Relaxed surfaces of Cu2HgSnTe2S2 (C2)

Miller indices refer to the conventional cell with roughly a = 13.1 Å, b = 6.0 Å, c = 6.0 Å, beta = 116.2°. A slab's termination, or an adsorbate's site, needn't be the most stable one. Unless it was free, the lattice is the bulk crystal's, which may come from another functional.

A (100) slab (6 Cu, 3 Hg, 6 S, 3 Sn and 6 Te atoms), relaxed in r2SCAN+rVV10 with the first 8 atoms held:
24
Lattice="5.87 0 0 0 5.8862 0 0 0 30.1018" pbc="T T F"
Sn 3.152 0.109 12.95
Hg 5.78 3.053 12.95
S 4.399 4.581 14.557
Te 1.535 1.565 14.661
Cu 2.926 3.422 15.852
Cu 5.861 5.736 15.857
Te 4.47 1.706 17.047
S 1.464 4.577 17.152
Sn 0.354 2.91 6.942
Hg 1.94 5.147 7.571
Te 4.558 4.415 8.747
S 1.498 1.594 8.803
Cu 3.023 2.728 10.028
Cu 0.009 0.396 10.052
Te 1.533 4.519 11.224
S 4.42 1.53 11.361
Sn 0.228 3.146 18.722
Hg 2.88 0.238 18.849
S 1.405 1.815 20.387
Te 4.555 4.562 20.487
Cu 2.901 3.025 21.741
Cu 5.868 0.518 21.77
S 3.845 1.194 22.699
Te 2.09 5.334 22.918
